Relaxed structures: Fm-3m SrO(100) on F-43m ScNiBi(110)

6 cells of SrO(100) on 3 of ScNiBi(110), with [011] along [1-1-2]; the film is strained by +4.2% and −1.8% in the plane and −0.5% along its normal. The learned potential PET-MAD placed the film on the substrate, for up to three pairs of terminations. DFT then relaxed up to 6 Å on each side of the interface, with the rest of the substrate held and the rest of the film rigid, and the same atoms of each slab alone.

The interface (33 Bi, 33 Ni, 42 O, 33 Sc and 42 Sr atoms), relaxed in r2SCAN+rVV10:
183
Lattice="4.3807 6.1952 0 -8.7614 6.1952 0 0 0 53.76" pbc="T T F"
Bi -4.38 3.163 6.61
Bi 0.001 3.163 6.61
Bi -4.38 9.358 6.61
Sc -0.003 0.108 6.917
Sc -4.384 6.303 6.917
Sc -0.003 6.303 6.917
Ni -2.189 1.647 6.987
Ni -6.57 7.842 6.987
Ni -2.19 7.842 6.987
Sc -2.188 3.093 8.934
Sc -6.569 9.289 8.934
Sc -2.188 9.289 8.934
Ni -4.38 4.637 8.978
Ni 0 4.637 8.978
Bi -6.574 6.178 9.015
Bi -2.193 6.178 9.015
Bi 2.188 6.178 9.015
Ni -4.38 10.832 8.978
Sc 0 0.001 11.18
Ni -2.189 1.552 11.185
Bi -4.381 3.099 11.167
Bi 0 3.099 11.167
Sc -4.381 6.196 11.18
Sc 0 6.196 11.18
Ni -6.57 7.748 11.185
Ni -2.189 7.748 11.185
Bi -4.381 9.294 11.167
Sc -2.19 3.098 13.351
Sc 2.19 3.098 13.351
Ni -4.381 4.646 13.351
Ni 0 4.646 13.351
Bi -6.571 6.195 13.351
Bi -2.19 6.195 13.351
Bi 2.19 6.195 13.351
Sc -2.19 9.293 13.351
Ni -4.381 10.842 13.351
Sc 0 0 15.542
Ni -2.19 1.549 15.542
Bi -4.381 3.098 15.542
Bi 0 3.098 15.542
Sc -4.381 6.195 15.542
Sc 0 6.195 15.542
Ni -6.571 7.744 15.542
Ni -2.19 7.744 15.542
Bi -4.381 9.293 15.542
Sc -2.19 3.098 17.732
Sc 2.19 3.098 17.732
Ni -4.381 4.646 17.732
Ni 0 4.646 17.732
Bi -6.571 6.195 17.732
Bi -2.19 6.195 17.732
Bi 2.19 6.195 17.732
Sc -2.19 9.293 17.732
Ni -4.381 10.842 17.732
Sc 0 0 19.922
Ni -2.19 1.549 19.922
Bi -4.381 3.098 19.922
Bi 0 3.098 19.922
Sc -4.381 6.195 19.922
Sc 0 6.195 19.922
Ni -6.571 7.744 19.922
Ni -2.19 7.744 19.922
Bi -4.381 9.293 19.922
Sc -2.19 3.098 22.113
Sc 2.19 3.098 22.113
Ni -4.381 4.646 22.113
Ni 0 4.646 22.113
Bi -6.571 6.195 22.113
Bi -2.19 6.195 22.113
Bi 2.19 6.195 22.113
Sc -2.19 9.293 22.113
Ni -4.381 10.842 22.113
Bi -4.384 3.107 24.288
Bi -0.009 3.104 24.286
Sc -4.385 6.215 24.312
Sc 0.031 6.21 24.305
Sc 4.339 6.205 24.311
Ni -6.581 7.743 24.281
Ni -2.189 7.745 24.296
Ni 2.184 7.733 24.322
Bi -4.374 9.298 24.286
Sc 2.206 3.123 26.432
Ni -4.394 4.712 26.425
Ni 0.013 4.679 26.41
Ni -4.412 10.855 26.433
Sc -2.226 3.081 26.483
Bi -6.675 6.168 26.474
Bi -2.104 6.181 26.484
Sc -2.188 9.287 26.502
Bi 2.188 6.171 26.615
Sc -4.394 6.374 28.352
Bi -0.006 3.159 28.544
Ni -6.544 7.822 28.49
Ni -2.211 7.847 28.538
Ni -2.219 1.575 28.66
Bi -4.34 3.256 28.715
Bi -4.411 9.419 28.704
Sc 0.096 0.243 29.138
Sc -0.122 6.198 29.065
O -0.313 5.95 31.054
O 0.218 0.406 31.151
Sr -0.073 3.154 31.728
Sr -3.096 5.14 31.704
Sr 2.124 6.246 31.735
Sr -5.856 7.351 31.701
Sr -0.834 8.415 31.771
Sr -3.698 10.277 31.818
O -2.549 2.648 32.021
O 2.407 3.676 32.036
O -5.561 4.755 32.02
O -3.369 7.719 31.986
O 2.104 6.255 34.349
Sr 0.28 0.568 34.423
Sr -2.642 2.646 34.377
O -0.084 3.155 34.355
Sr 2.472 3.658 34.386
Sr -5.556 4.724 34.389
O -2.932 5.234 34.365
Sr -0.446 5.739 34.432
O -5.998 7.266 34.372
Sr -3.374 7.768 34.377
O -0.82 8.247 34.366
O -3.733 10.44 34.38
O 0.28 0.571 36.935
O -2.64 2.636 36.935
Sr -0.085 3.152 36.935
O 2.471 3.668 36.935
O -5.561 4.701 36.935
Sr -3.005 5.217 36.935
O -0.45 5.733 36.935
Sr 2.106 6.25 36.935
Sr -5.926 7.282 36.935
O -3.37 7.798 36.935
Sr -0.815 8.315 36.935
Sr -3.735 10.38 36.935
Sr 0.28 0.571 39.497
Sr -2.64 2.636 39.497
O -0.085 3.152 39.497
Sr 2.471 3.668 39.497
Sr -5.561 4.701 39.497
O -3.005 5.217 39.497
Sr -0.45 5.733 39.497
O 2.106 6.25 39.497
O -5.926 7.282 39.497
Sr -3.37 7.798 39.497
O -0.815 8.315 39.497
O -3.735 10.38 39.497
O 0.28 0.571 42.058
O -2.64 2.636 42.058
Sr -0.085 3.152 42.058
O 2.471 3.668 42.058
O -5.561 4.701 42.058
Sr -3.005 5.217 42.058
O -0.45 5.733 42.058
Sr 2.106 6.25 42.058
Sr -5.926 7.282 42.058
O -3.37 7.798 42.058
Sr -0.815 8.315 42.058
Sr -3.735 10.38 42.058
Sr 0.282 0.573 44.62
Sr -2.638 2.638 44.62
O -0.088 3.15 44.622
Sr 2.472 3.67 44.62
Sr -5.559 4.703 44.62
O -3.009 5.215 44.622
Sr -0.448 5.736 44.62
O 2.102 6.247 44.622
O -5.929 7.28 44.622
Sr -3.369 7.801 44.62
O -0.818 8.313 44.622
O -3.739 10.378 44.622
O 0.28 0.562 47.083
O -2.641 2.627 47.083
Sr -0.086 3.152 47.147
O 2.47 3.66 47.083
O -5.561 4.692 47.083
Sr -3.006 5.217 47.147
O -0.45 5.725 47.083
Sr 2.105 6.25 47.147
Sr -5.927 7.282 47.147
O -3.371 7.79 47.083
Sr -0.816 8.315 47.147
Sr -3.736 10.38 47.147

The strained slab of Fm-3m SrO(100) alone (42 O and 42 Sr atoms), relaxed in r2SCAN+rVV10:
84
Lattice="4.3807 6.1952 0 -8.7614 6.1952 0 0 0 28.8" pbc="T T F"
O 0.24 0.576 6.817
O -2.68 2.641 6.817
Sr -0.125 3.161 6.762
O 2.431 3.673 6.817
O -5.601 4.706 6.817
Sr -3.046 5.226 6.762
O -0.49 5.738 6.817
Sr 2.065 6.259 6.762
Sr -5.966 7.292 6.762
O -3.41 7.803 6.817
Sr -0.855 8.324 6.762
Sr -3.776 10.389 6.762
Sr 0.24 0.58 9.287
Sr -2.68 2.645 9.287
O -0.126 3.16 9.261
Sr 2.43 3.678 9.287
Sr -5.601 4.71 9.287
O -3.046 5.225 9.261
Sr -0.49 5.743 9.287
O 2.065 6.258 9.261
O -5.966 7.29 9.261
Sr -3.41 7.808 9.287
O -0.856 8.323 9.261
O -3.776 10.388 9.261
O 0.241 0.58 11.839
O -2.68 2.645 11.839
Sr -0.124 3.161 11.839
O 2.431 3.678 11.839
O -5.6 4.71 11.839
Sr -3.045 5.226 11.839
O -0.49 5.743 11.839
Sr 2.066 6.259 11.839
Sr -5.965 7.291 11.839
O -3.41 7.808 11.839
Sr -0.855 8.324 11.839
Sr -3.775 10.389 11.839
Sr 0.241 0.58 14.4
Sr -2.68 2.645 14.4
O -0.124 3.161 14.4
Sr 2.431 3.678 14.4
Sr -5.6 4.71 14.4
O -3.045 5.226 14.4
Sr -0.49 5.743 14.4
O 2.066 6.259 14.4
O -5.965 7.291 14.4
Sr -3.41 7.808 14.4
O -0.855 8.324 14.4
O -3.775 10.389 14.4
O 0.241 0.58 16.962
O -2.68 2.645 16.962
Sr -0.124 3.161 16.962
O 2.431 3.678 16.962
O -5.6 4.71 16.962
Sr -3.045 5.226 16.962
O -0.49 5.743 16.962
Sr 2.066 6.259 16.962
Sr -5.965 7.291 16.962
O -3.41 7.808 16.962
Sr -0.855 8.324 16.962
Sr -3.775 10.389 16.962
Sr 0.242 0.582 19.524
Sr -2.678 2.647 19.524
O -0.128 3.159 19.526
Sr 2.432 3.68 19.524
Sr -5.599 4.712 19.524
O -3.048 5.224 19.526
Sr -0.488 5.745 19.524
O 2.062 6.257 19.526
O -5.969 7.289 19.526
Sr -3.408 7.81 19.524
O -0.858 8.322 19.526
O -3.779 10.387 19.526
O 0.24 0.571 21.987
O -2.681 2.636 21.987
O 2.43 3.669 21.987
O -5.601 4.702 21.987
O -0.49 5.734 21.987
O -3.411 7.799 21.987
Sr -0.126 3.161 22.05
Sr -3.046 5.226 22.05
Sr 2.065 6.259 22.05
Sr -5.967 7.291 22.05
Sr -0.856 8.324 22.05
Sr -3.776 10.389 22.05
